Relaxed crystal structures

BiNbSb2Te6 (P-3m1), relaxed in r2SCAN+rVV10:
{"group": "P-3m1", "cell": {"a": 4.144, "c": 21.033}, "sites": [["Bi", "1a", 0, 0, 0], ["Nb", "1b", 0, 0, 0.5], ["Sb", "2c", 0, 0, 0.2054], ["Te", "2d", "1/3", "2/3", 0.0977], ["Te", "2d", "1/3", "2/3", 0.4241], ["Te", "2d", "1/3", "2/3", 0.7122]]}

BiNbSb2Te6 (P31m), relaxed in r2SCAN+rVV10:
{"group": "P31m", "cell": {"a": 7.061, "c": 21.739}, "sites": [["Nb", "3c", 0.2722, 0, 0], ["Te", "1a", 0, 0, 0.9089], ["Te", "2b", "1/3", "2/3", 0.9323], ["Te", "3c", 0.6455, 0, 0.0727], ["Te", "3c", 0.3318, 0, 0.2193], ["Sb", "3c", 0.667, 0, 0.3021], ["Te", "1a", 0, 0, 0.4018], ["Te", "2b", "1/3", "2/3", 0.4027], ["Bi", "3c", 0.3347, 0, 0.5], ["Te", "3c", 0.668, 0, 0.5967], ["Sb", "1a", 0, 0, 0.6996], ["Sb", "2b", "1/3", "2/3", 0.6975], ["Te", "3c", 0.3391, 0, 0.781]]}

BiNbSb2Te6 (P312), relaxed in r2SCAN+rVV10:
{"group": "P312", "cell": {"a": 7.437, "c": 53.253}, "sites": [["Te", "1c", "1/3", "2/3", 0], ["Te", "3j", 0.8369, 0.1631, 0], ["Nb", "2g", 0, 0, 0.0357], ["Nb", "6l", 0.5211, 0.4803, 0.0346], ["Te", "2i", "2/3", "1/3", 0.0725], ["Te", "6l", 0.1689, 0.8278, 0.0671], ["Te", "6l", 0.3346, 0.0017, 0.1352], ["Sb", "6l", 0.667, 0.0013, 0.1669], ["Te", "2g", 0, 0, 0.2041], ["Te", "2h", "1/3", "2/3", 0.2042], ["Te", "2i", "2/3", "1/3", 0.2039], ["Sb", "6l", 0.3326, -0.0011, 0.2411], ["Te", "6l", 0.6665, -0.0002, 0.2729], ["Te", "2g", 0, 0, 0.329], ["Te", "2h", "1/3", "2/3", 0.3294], ["Te", "2i", "2/3", "1/3", 0.3293], ["Bi", "6l", 0.3315, 0, 0.3624], ["Te", "6l", 0.664, 0, 0.4016], ["Bi", "2g", 0, 0, 0.4388], ["Sb", "2h", "1/3", "2/3", 0.4396], ["Sb", "2i", "2/3", "1/3", 0.4396], ["Te", "6l", 0.3419, 0, 0.4714]]}

BiNbSb2Te6 (P3), relaxed in r2SCAN+rVV10:
{"group": "P3", "cell": {"a": 7.472, "c": 52.864}, "sites": [["Te", "1b", "1/3", "2/3", 0.002], ["Te", "3d", 0.8352, 0.1647, -0.006], ["Nb", "1a", 0, 0, 0.0298], ["Nb", "3d", 0.5248, 0.4755, 0.03], ["Te", "1c", "2/3", "1/3", 0.0691], ["Te", "3d", 0.1692, 0.8308, 0.0618], ["Te", "1b", "1/3", "2/3", 0.1241], ["Te", "3d", 0.8346, 0.1653, 0.1247], ["Nb", "1a", 0, 0, 0.1591], ["Nb", "3d", 0.4988, 0.5009, 0.1583], ["Te", "1c", "2/3", "1/3", 0.1915], ["Te", "3d", 0.1669, 0.8327, 0.1929], ["Sb", "1a", 0, 0, 0.2544], ["Te", "1b", "1/3", "2/3", 0.2573], ["Te", "1c", "2/3", "1/3", 0.2595], ["Sb", "3d", 0.3131, -0.0045, 0.2867], ["Te", "3d", 0.6676, 0.0009, 0.3306], ["Bi", "1a", 0, 0, 0.3647], ["Bi", "1b", "1/3", "2/3", 0.3653], ["Bi", "1c", "2/3", "1/3", 0.3654], ["Te", "3d", 0.3331, -0.0002, 0.4029], ["Bi", "3d", 0.6671, 0.0001, 0.4435], ["Te", "1a", 0, 0, 0.4763], ["Te", "1b", "1/3", "2/3", 0.4762], ["Te", "1c", "2/3", "1/3", 0.4762], ["Te", "3d", 0.3332, 0, 0.5318], ["Sb", "3d", 0.6671, 0, 0.5638], ["Te", "1a", 0, 0, 0.6004], ["Te", "1b", "1/3", "2/3", 0.6005], ["Te", "1c", "2/3", "1/3", 0.6005], ["Sb", "3d", 0.334, 0, 0.638], ["Te", "3d", 0.667, 0, 0.6698], ["Te", "1a", 0, 0, 0.7251], ["Te", "1b", "1/3", "2/3", 0.7248], ["Te", "1c", "2/3", "1/3", 0.7248], ["Sb", "3d", 0.3399, 0.0001, 0.7567], ["Te", "3d", 0.6735, -0.0002, 0.7933], ["Bi", "1b", "1/3", "2/3", 0.8289], ["Bi", "1c", "2/3", "1/3", 0.8286], ["Te", "3d", 0.3242, 0.0006, 0.8629], ["Sb", "3d", 0.658, -0.0017, 0.9003], ["Te", "1a", 0, 0, 0.9309], ["Te", "1b", "1/3", "2/3", 0.9325], ["Te", "1c", "2/3", "1/3", 0.9319]]}

Nb2Te3 (Cmc21), no spin, relaxed in r2SCAN+rVV10:
{"group": "Cmc2_1", "cell": {"a": 3.691, "b": 20.603, "c": 6.631}, "sites": [["Nb", "4a", 0, 0.1606, 0], ["Nb", "4a", 0, 0.3314, 0.1406], ["Te", "4a", 0, 0.096, 0.4022], ["Te", "4a", 0, 0.2671, 0.7446], ["Te", "4a", 0, 0.4347, 0.4088]]}

BiNbSb2Te6 (P1), relaxed in r2SCAN+rVV10:
{"group": "P1", "cell": {"a": 7.438, "b": 7.511, "c": 52.585, "alpha": 90.44, "beta": 89.02, "gamma": 119.67}, "sites": [["Nb", "1a", 0.15, 0.05, 0.9653], ["Nb", "1a", 0.6487, 0.0486, 0.9656], ["Nb", "1a", 0.1407, 0.5485, 0.0358], ["Nb", "1a", 0.6407, 0.5492, 0.036], ["Nb", "1a", 0.0719, -0.0904, 0.0327], ["Nb", "1a", 0.571, -0.0903, 0.0327], ["Nb", "1a", 0.0793, 0.4099, 0.9687], ["Nb", "1a", 0.5797, 0.4101, 0.9685], ["Te", "1a", 0.4511, 0.6466, 0.9394], ["Te", "1a", 0.9519, 0.6478, 0.9398], ["Te", "1a", 0.4364, 1.1468, 0.062], ["Te", "1a", 0.936, 1.1456, 0.0615], ["Te", "1a", 0.2748, 0.8075, -0.0058], ["Te", "1a", 0.775, 0.807, -0.0058], ["Te", "1a", 0.2739, 0.3073, 1.0071], ["Te", "1a", 0.773, 0.3074, 1.0072], ["Te", "1a", 0.4293, 0.6373, 0.0733], ["Te", "1a", 0.9312, 0.6369, 0.0732], ["Te", "1a", 0.4494, 1.1375, 0.928], ["Te", "1a", 0.9468, 1.1379, 0.9282], ["Te", "1a", 0.2865, -0.1076, 0.1331], ["Te", "1a", -0.021, 0.2389, 0.1333], ["Te", "1a", 0.6302, 0.5409, 0.1344], ["Bi", "1a", 0.6264, -0.1082, 0.166], ["Sb", "1a", -0.0342, 0.5589, 0.1656], ["Sb", "1a", 0.2936, 0.2212, 0.1661], ["Te", "1a", -0.0432, -0.1108, 0.2042], ["Te", "1a", 0.2943, 0.5544, 0.204], ["Te", "1a", 0.6285, 0.2264, 0.2039], ["Bi", "1a", 0.2908, -0.11, 0.2415], ["Sb", "1a", -0.0446, 0.2213, 0.2423], ["Sb", "1a", 0.624, 0.5587, 0.2423], ["Te", "1a", 0.6295, -0.1103, 0.2746], ["Te", "1a", -0.0542, 0.5473, 0.2744], ["Te", "1a", 0.2876, 0.2317, 0.2744], ["Te", "1a", -0.0569, -0.111, 0.3312], ["Te", "1a", 0.2848, 0.5468, 0.3315], ["Te", "1a", 0.627, 0.2312, 0.3315], ["Bi", "1a", 0.2806, -0.1112, 0.3643], ["Sb", "1a", -0.0512, 0.2204, 0.3635], ["Sb", "1a", 0.6173, 0.5573, 0.3635], ["Te", "1a", 0.6128, -0.1115, 0.4018], ["Te", "1a", -0.0562, 0.5504, 0.4018], ["Te", "1a", 0.2819, 0.2266, 0.4018], ["Bi", "1a", -0.0549, -0.1117, 0.4393], ["Sb", "1a", 0.2768, 0.5567, 0.4401], ["Sb", "1a", 0.6084, 0.2199, 0.4401], ["Te", "1a", 0.2825, -0.112, 0.4724], ["Te", "1a", -0.059, 0.2303, 0.4721], ["Te", "1a", 0.5987, 0.5457, 0.4721], ["Te", "1a", 0.596, -0.1124, 0.5289], ["Te", "1a", -0.0625, 0.5453, 0.5293], ["Te", "1a", 0.2798, 0.2299, 0.5293], ["Bi", "1a", -0.0666, -0.1126, 0.5621], ["Sb", "1a", 0.2701, 0.5558, 0.5613], ["Sb", "1a", 0.6017, 0.219, 0.5613], ["Te", "1a", 0.2656, -0.1129, 0.5996], ["Te", "1a", -0.0653, 0.2252, 0.5996], ["Te", "1a", 0.5966, 0.549, 0.5996], ["Bi", "1a", 0.5979, -0.1132, 0.6371], ["Sb", "1a", -0.0703, 0.5553, 0.6379], ["Sb", "1a", 0.2613, 0.2184, 0.6379], ["Te", "1a", -0.0647, -0.1134, 0.6702], ["Te", "1a", 0.2515, 0.5443, 0.6699], ["Te", "1a", 0.5937, 0.2288, 0.6699], ["Te", "1a", 0.2489, -0.1142, 0.7268], ["Te", "1a", -0.0674, 0.2282, 0.727], ["Te", "1a", 0.5907, 0.5437, 0.7271], ["Bi", "1a", 0.5875, -0.1143, 0.7599], ["Sb", "1a", -0.077, 0.5539, 0.7591], ["Sb", "1a", 0.2548, 0.2168, 0.759], ["Te", "1a", -0.0787, -0.114, 0.7973], ["Te", "1a", 0.25, 0.5492, 0.7975], ["Te", "1a", 0.5845, 0.221, 0.7973], ["Bi", "1a", 0.2515, -0.1166, 0.8354], ["Sb", "1a", -0.0866, 0.2171, 0.8358], ["Sb", "1a", 0.5851, 0.5542, 0.8354], ["Te", "1a", 0.5921, -0.1171, 0.8681], ["Te", "1a", -0.1005, 0.5368, 0.8681], ["Te", "1a", 0.2482, 0.2344, 0.8671]]}

BiNbSb2Te6 (C2/m), relaxed in r2SCAN+rVV10:
{"group": "C2/m", "cell": {"a": 14.724, "b": 8.571, "c": 10.388, "beta": 89.66}, "sites": [["Te", "4i", 0.239, 0, -0.0043], ["Te", "4g", 0, 0.2438, 0], ["Nb", "4i", 0.9264, 0, 0.1539], ["Bi", "4i", 0.4133, 0, 0.2075], ["Sb", "8j", 0.1692, 0.2514, 0.1912], ["Te", "4i", 0.0748, 0, 0.3321], ["Te", "4i", 0.5872, 0, 0.3587], ["Te", "8j", 0.8382, 0.2176, 0.3358]]}

BiNbSb2Te6 (P1), no spin, relaxed in r2SCAN+rVV10:
{"group": "P1", "cell": {"a": 7.572, "b": 7.349, "c": 52.092, "alpha": 89.29, "beta": 91.61, "gamma": 119.03}, "sites": [["Nb", "1a", 0.0275, 0.055, 0.031], ["Nb", "1a", 0.6494, 0.1174, 0.0337], ["Nb", "1a", 1.0235, 0.552, 0.0312], ["Nb", "1a", 0.6489, 0.6128, 0.0337], ["Te", "1a", 0.4053, 0.2458, 1.0039], ["Te", "1a", 0.9134, 0.2509, 0.9931], ["Te", "1a", 0.4046, 0.7452, 0.0058], ["Te", "1a", 0.9128, 0.7505, -0.0068], ["Te", "1a", 0.7645, 0.4193, 0.0717], ["Te", "1a", 0.2696, 0.4229, 0.0599], ["Te", "1a", 0.7655, 0.92, 0.0713], ["Te", "1a", 0.2698, 0.9232, 0.0598], ["Nb", "1a", 0.0935, 0.5748, 0.1611], ["Nb", "1a", 0.4663, 0.5106, 0.1581], ["Nb", "1a", 1.0898, 1.0748, 0.1605], ["Nb", "1a", 0.4672, 1.0144, 0.1579], ["Te", "1a", 0.3525, 0.7087, 0.1204], ["Te", "1a", 0.8473, 0.704, 0.132], ["Te", "1a", 0.3505, 0.2082, 0.1201], ["Te", "1a", 0.8472, 0.2063, 0.1319], ["Te", "1a", 0.7112, 0.8831, 0.1871], ["Te", "1a", 0.2054, 0.8805, 0.1984], ["Te", "1a", 0.7134, 0.3841, 0.1871], ["Te", "1a", 0.2053, 0.3744, 0.1988], ["Sb", "1a", -0.1099, -0.0446, 0.2492], ["Te", "1a", 0.2185, 0.6289, 0.2555], ["Te", "1a", 0.547, 0.2849, 0.2512], ["Sb", "1a", 0.213, -0.0337, 0.284], ["Sb", "1a", -0.1178, 0.2729, 0.2818], ["Sb", "1a", 0.577, 0.6368, 0.2811], ["Te", "1a", 0.5647, -0.0329, 0.3269], ["Te", "1a", -0.0994, 0.6356, 0.3269], ["Te", "1a", 0.2303, 0.3031, 0.3272], ["Bi", "1a", -0.095, -0.0269, 0.3613], ["Bi", "1a", 0.2391, 0.6409, 0.3621], ["Bi", "1a", 0.572, 0.3067, 0.3616], ["Te", "1a", 0.2461, -0.0215, 0.4002], ["Te", "1a", -0.0874, 0.3111, 0.4001], ["Te", "1a", 0.5802, 0.6443, 0.4001], ["Bi", "1a", 0.5876, -0.014, 0.4408], ["Bi", "1a", -0.0783, 0.6532, 0.4408], ["Bi", "1a", 0.2543, 0.3194, 0.4409], ["Te", "1a", -0.0725, -0.0103, 0.4741], ["Te", "1a", 0.2613, 0.6565, 0.4741], ["Te", "1a", 0.5941, 0.3228, 0.474], ["Te", "1a", 0.2717, -0.002, 0.5298], ["Te", "1a", -0.0615, 0.3313, 0.5298], ["Te", "1a", 0.6054, 0.6648, 0.5298], ["Sb", "1a", 0.6122, 0.0022, 0.5622], ["Sb", "1a", -0.055, 0.6693, 0.5622], ["Sb", "1a", 0.2778, 0.335, 0.5622], ["Te", "1a", -0.0476, 0.0085, 0.5993], ["Te", "1a", 0.2856, 0.6751, 0.5994], ["Te", "1a", 0.6191, 0.3418, 0.5994], ["Sb", "1a", 0.2942, 0.0152, 0.6374], ["Sb", "1a", -0.04, 0.3491, 0.6374], ["Sb", "1a", 0.6259, 0.6811, 0.6374], ["Te", "1a", 0.6331, 0.0187, 0.6695], ["Te", "1a", -0.0337, 0.6862, 0.6695], ["Te", "1a", 0.2996, 0.352, 0.6695], ["Te", "1a", -0.0223, 0.0304, 0.7253], ["Te", "1a", 0.3092, 0.694, 0.725], ["Te", "1a", 0.6464, 0.3627, 0.725], ["Sb", "1a", 0.326, 0.0343, 0.7571], ["Sb", "1a", -0.0152, 0.3716, 0.7573], ["Sb", "1a", 0.6441, 0.6936, 0.7572], ["Te", "1a", 0.66, 0.0361, 0.7942], ["Te", "1a", -0.0081, 0.7168, 0.7944], ["Te", "1a", 0.3227, 0.3672, 0.7944], ["Bi", "1a", 0.3287, 0.7082, 0.8303], ["Bi", "1a", 0.6718, 0.3816, 0.8303], ["Te", "1a", 0.3376, 0.0525, 0.8653], ["Te", "1a", 0.0048, 0.3662, 0.8645], ["Te", "1a", 0.679, 0.7249, 0.8647], ["Sb", "1a", 0.6708, 0.0564, 0.9031], ["Sb", "1a", 0.0139, 0.7165, 0.903], ["Sb", "1a", 0.3559, 0.399, 0.9028], ["Te", "1a", 0.0265, 0.06, 0.9333], ["Te", "1a", 0.3506, 0.7252, 0.9356], ["Te", "1a", 0.6844, 0.3935, 0.9351]]}

Nb2Te3 (C2/m), no spin, relaxed in r2SCAN+rVV10:
{"group": "C2/m", "cell": {"a": 21.581, "b": 3.616, "c": 6.552, "beta": 99.02}, "sites": [["Te", "4i", 0.2359, 0, 0.2515], ["Nb", "4i", 0.3438, 0, 0.038], ["Nb", "4i", 0.8361, 0, 0.3848], ["Te", "4i", 0.9372, 0, 0.1775], ["Te", "4i", 0.406, 0, 0.67]]}

BiNbSb2Te6 (P1), relaxed in r2SCAN+rVV10:
{"group": "P1", "cell": {"a": 7.438, "b": 12.876, "c": 54.052, "alpha": 89.88, "beta": 88.15, "gamma": 90}, "sites": [["Bi", "1a", 0, 0, 0], ["Bi", "1a", 0.0008, 0.6661, 0], ["Bi", "1a", 0.0779, 0.1632, 0.3796], ["Bi", "1a", 0.0785, 0.4966, 0.3796], ["Bi", "1a", 0.078, 0.8291, 0.3795], ["Bi", "1a", 0.2891, 0.3312, 0.1898], ["Bi", "1a", 0.2891, 0.6647, 0.1898], ["Bi", "1a", 0.4995, 0.8327, 0], ["Bi", "1a", 0.5, 0.5, 0], ["Bi", "1a", 0.5008, 0.1661, 0], ["Bi", "1a", 0.5779, 0.3291, 0.3796], ["Bi", "1a", 0.578, 0.6632, 0.3796], ["Bi", "1a", 0.5784, 0.9966, 0.3796], ["Bi", "1a", 0.7891, 0.1647, 0.1898], ["Bi", "1a", 0.7891, 0.8312, 0.1898], ["Bi", "1a", 0.9995, 0.3327, 0], ["Nb", "1a", 0.1051, 0.7498, 0.7964], ["Nb", "1a", 0.1409, 0.2557, 0.7963], ["Nb", "1a", 0.1532, 0.745, 0.585], ["Nb", "1a", 0.169, 0.2446, 0.5851], ["Nb", "1a", 0.3761, 0.9965, 0.7966], ["Nb", "1a", 0.3802, 0.4847, 0.7963], ["Nb", "1a", 0.4097, 0.4844, 0.5852], ["Nb", "1a", 0.4115, 0.9967, 0.5847], ["Nb", "1a", 0.6049, 0.2498, 0.7964], ["Nb", "1a", 0.6411, 0.7558, 0.7963], ["Nb", "1a", 0.6467, 0.2461, 0.5851], ["Nb", "1a", 0.6619, 0.7433, 0.585], ["Nb", "1a", 0.8762, 0.4964, 0.7966], ["Nb", "1a", 0.8803, 0.9847, 0.7963], ["Nb", "1a", 0.9097, 0.9926, 0.5849], ["Nb", "1a", 0.9114, 0.4913, 0.5848], ["Sb", "1a", 0.0512, 0.6736, 0.7109], ["Sb", "1a", 0.0592, 0.9897, 0.7114], ["Sb", "1a", 0.0806, 0.3359, 0.7114], ["Sb", "1a", 0.1026, 0.1674, 0.2603], ["Sb", "1a", 0.1027, 0.8273, 0.2603], ["Sb", "1a", 0.113, 0.4973, 0.2603], ["Sb", "1a", 0.1832, 0.8338, 0.9247], ["Sb", "1a", 0.1845, 0.4996, 0.9247], ["Sb", "1a", 0.1852, 0.1674, 0.9246], ["Sb", "1a", 0.3936, 0.1622, 0.4546], ["Sb", "1a", 0.394, 0.4955, 0.4549], ["Sb", "1a", 0.3938, 0.8294, 0.4549], ["Sb", "1a", 0.4027, 0.9993, 0.6831], ["Sb", "1a", 0.4654, 0.4986, 0.1193], ["Sb", "1a", 0.4756, 0.1686, 0.1193], ["Sb", "1a", 0.4756, 0.8285, 0.1193], ["Sb", "1a", 0.5516, 0.1735, 0.7109], ["Sb", "1a", 0.5592, 0.49, 0.7115], ["Sb", "1a", 0.581, 0.8362, 0.7115], ["Sb", "1a", 0.6027, 0.3273, 0.2603], ["Sb", "1a", 0.6026, 0.6674, 0.2603], ["Sb", "1a", 0.613, 0.9973, 0.2603], ["Sb", "1a", 0.6832, 0.3338, 0.9247], ["Sb", "1a", 0.6845, 0.9996, 0.9247], ["Sb", "1a", 0.6852, 0.6674, 0.9246], ["Sb", "1a", 0.8937, 0.3294, 0.4549], ["Sb", "1a", 0.8936, 0.6623, 0.4546], ["Sb", "1a", 0.8943, 0.9953, 0.4549], ["Sb", "1a", 0.9024, 0.4993, 0.6831], ["Sb", "1a", 0.9654, 0.9986, 0.1193], ["Sb", "1a", 0.9756, 0.3285, 0.1193], ["Sb", "1a", 0.9756, 0.6686, 0.1193], ["Te", "1a", 0.0244, 0.668, 0.8935], ["Te", "1a", 0.0241, 0.9994, 0.8935], ["Te", "1a", 0.0263, 0.3341, 0.8935], ["Te", "1a", 0.0501, 0.4974, 0.4859], ["Te", "1a", 0.0507, 0.8266, 0.486], ["Te", "1a", 0.0585, 0.162, 0.4859], ["Te", "1a", 0.118, 0.0828, 0.8286], ["Te", "1a", 0.1217, 0.4982, 0.1557], ["Te", "1a", 0.1224, 0.5781, 0.8288], ["Te", "1a", 0.1347, 0.0838, 0.7642], ["Te", "1a", 0.1349, 0.1605, 0.1557], ["Te", "1a", 0.1349, 0.836, 0.1557], ["Te", "1a", 0.1376, 0.5777, 0.764], ["Te", "1a", 0.1497, 0.4091, 0.6191], ["Te", "1a", 0.1548, 0.9115, 0.6184], ["Te", "1a", 0.1592, 0.1658, 0.0328], ["Te", "1a", 0.1588, 0.4994, 0.0328], ["Te", "1a", 0.1594, 0.8328, 0.0328], ["Te", "1a", 0.1678, 0.4087, 0.5511], ["Te", "1a", 0.1698, 0.912, 0.5514], ["Te", "1a", 0.2346, 0.3304, 0.4182], ["Te", "1a", 0.2345, 0.9949, 0.4182], ["Te", "1a", 0.2382, 0.6625, 0.418], ["Te", "1a", 0.2654, 0.3304, 0.2916], ["Te", "1a", 0.2655, 0.6637, 0.2916], ["Te", "1a", 0.2655, 0.997, 0.291], ["Te", "1a", 0.3129, 0.3322, 0.088], ["Te", "1a", 0.3129, 0.6655, 0.088], ["Te", "1a", 0.3128, 0.9988, 0.0886], ["Te", "1a", 0.3424, 0.0001, 0.9614], ["Te", "1a", 0.3424, 0.3332, 0.9611], ["Te", "1a", 0.3426, 0.6666, 0.9614], ["Te", "1a", 0.3634, 0.8282, 0.8288], ["Te", "1a", 0.3671, 0.3298, 0.8323], ["Te", "1a", 0.3768, 0.8292, 0.7641], ["Te", "1a", 0.3843, 0.3302, 0.7605], ["Te", "1a", 0.3993, 0.6574, 0.6174], ["Te", "1a", 0.4006, 0.159, 0.6195], ["Te", "1a", 0.4024, 0.3326, 0.6762], ["Te", "1a", 0.4064, 0.6673, 0.6842], ["Te", "1a", 0.4134, 0.6578, 0.5526], ["Te", "1a", 0.4167, 0.1608, 0.5503], ["Te", "1a", 0.419, 0.1632, 0.3467], ["Te", "1a", 0.4194, 0.4966, 0.3468], ["Te", "1a", 0.4191, 0.83, 0.3468], ["Te", "1a", 0.4433, 0.1597, 0.2239], ["Te", "1a", 0.4433, 0.8355, 0.2239], ["Te", "1a", 0.4569, 0.4976, 0.2239], ["Te", "1a", 0.5244, 0.168, 0.8935], ["Te", "1a", 0.5241, 0.4994, 0.8935], ["Te", "1a", 0.5262, 0.8341, 0.8935], ["Te", "1a", 0.5505, 0.9973, 0.4859], ["Te", "1a", 0.5505, 0.3267, 0.4859], ["Te", "1a", 0.5588, 0.6622, 0.4858], ["Te", "1a", 0.6181, 0.5827, 0.8286], ["Te", "1a", 0.6223, 0.0781, 0.8288], ["Te", "1a", 0.6217, 0.9982, 0.1557], ["Te", "1a", 0.6349, 0.336, 0.1557], ["Te", "1a", 0.6348, 0.5838, 0.7642], ["Te", "1a", 0.6349, 0.6605, 0.1557], ["Te", "1a", 0.6376, 0.0777, 0.764], ["Te", "1a", 0.6502, 0.9104, 0.6185], ["Te", "1a", 0.6552, 0.4101, 0.619], ["Te", "1a", 0.6594, 0.3328, 0.0328], ["Te", "1a", 0.6592, 0.6658, 0.0328], ["Te", "1a", 0.6588, 0.9994, 0.0328], ["Te", "1a", 0.6677, 0.9096, 0.5514], ["Te", "1a", 0.67, 0.4109, 0.5511], ["Te", "1a", 0.7346, 0.4949, 0.4182], ["Te", "1a", 0.7347, 0.8305, 0.4181], ["Te", "1a", 0.7379, 0.1625, 0.4181], ["Te", "1a", 0.7654, 0.1637, 0.2916], ["Te", "1a", 0.7655, 0.497, 0.291], ["Te", "1a", 0.7654, 0.8304, 0.2916], ["Te", "1a", 0.8129, 0.1655, 0.088], ["Te", "1a", 0.8128, 0.4988, 0.0886], ["Te", "1a", 0.8129, 0.8322, 0.088], ["Te", "1a", 0.8424, 0.5001, 0.9614], ["Te", "1a", 0.8424, 0.8332, 0.9611], ["Te", "1a", 0.8426, 0.1666, 0.9614], ["Te", "1a", 0.8633, 0.3281, 0.8288], ["Te", "1a", 0.8673, 0.8298, 0.8323], ["Te", "1a", 0.8765, 0.3292, 0.7641], ["Te", "1a", 0.8845, 0.8302, 0.7605], ["Te", "1a", 0.8998, 0.161, 0.6173], ["Te", "1a", 0.9004, 0.6581, 0.6188], ["Te", "1a", 0.9028, 0.8324, 0.6761], ["Te", "1a", 0.9062, 0.167, 0.684], ["Te", "1a", 0.9139, 0.1623, 0.5527], ["Te", "1a", 0.9162, 0.6594, 0.551], ["Te", "1a", 0.919, 0.33, 0.3468], ["Te", "1a", 0.9192, 0.6631, 0.3466], ["Te", "1a", 0.9193, 0.9966, 0.3468], ["Te", "1a", 0.9433, 0.3355, 0.2239], ["Te", "1a", 0.9433, 0.6597, 0.2239], ["Te", "1a", 0.9569, 0.9976, 0.2239]]}

BiNbSb2Te6 (P-1), relaxed in r2SCAN+rVV10:
{"group": "P-1", "cell": {"a": 7.978, "b": 10.883, "c": 16.001, "alpha": 71.85, "beta": 76.15, "gamma": 88.26}, "sites": [["Bi", "2i", 0.2009, 0.4616, 0.4089], ["Bi", "2i", 0.2865, 0.052, 0.4727], ["Nb", "2i", 0.3711, 0.0517, 0.0623], ["Nb", "2i", 0.4459, 0.7474, 0.1331], ["Sb", "2i", 0.034, 0.8004, 0.7442], ["Sb", "2i", 0.0641, 0.8149, 0.3298], ["Sb", "2i", 0.1718, 0.4507, 0.0097], ["Sb", "2i", 0.4506, 0.6696, 0.7702], ["Te", "2i", 0.0268, 0.803, 0.5348], ["Te", "2i", 0.0359, 0.1891, 0.0712], ["Te", "2i", 0.1205, 0.8379, 0.1367], ["Te", "2i", 0.1492, 0.4239, 0.6139], ["Te", "2i", 0.2588, 0.483, 0.2056], ["Te", "2i", 0.2575, 0.4219, 0.8336], ["Te", "2i", 0.2662, 0.0254, 0.6709], ["Te", "2i", 0.2867, 0.0792, 0.2564], ["Te", "2i", 0.3282, 0.0508, 0.8959], ["Te", "2i", 0.4122, 0.7139, 0.3282], ["Te", "2i", 0.4763, 0.7025, 0.9746], ["Te", "2i", 0.4722, 0.7064, 0.5819]]}

Sb2Te3 (Pnma), no spin, relaxed in r2SCAN+rVV10:
{"group": "Pnma", "cell": {"a": 12.986, "b": 4.244, "c": 12.224}, "sites": [["Sb", "4c", 0.5282, 0.25, 0.1683], ["Sb", "4c", 0.6407, 0.75, 0.4574], ["Te", "4c", 0.6305, 0.75, 0.0472], ["Te", "4c", 0.7133, 0.25, 0.303], ["Te", "4c", 0.4433, 0.75, 0.363]]}
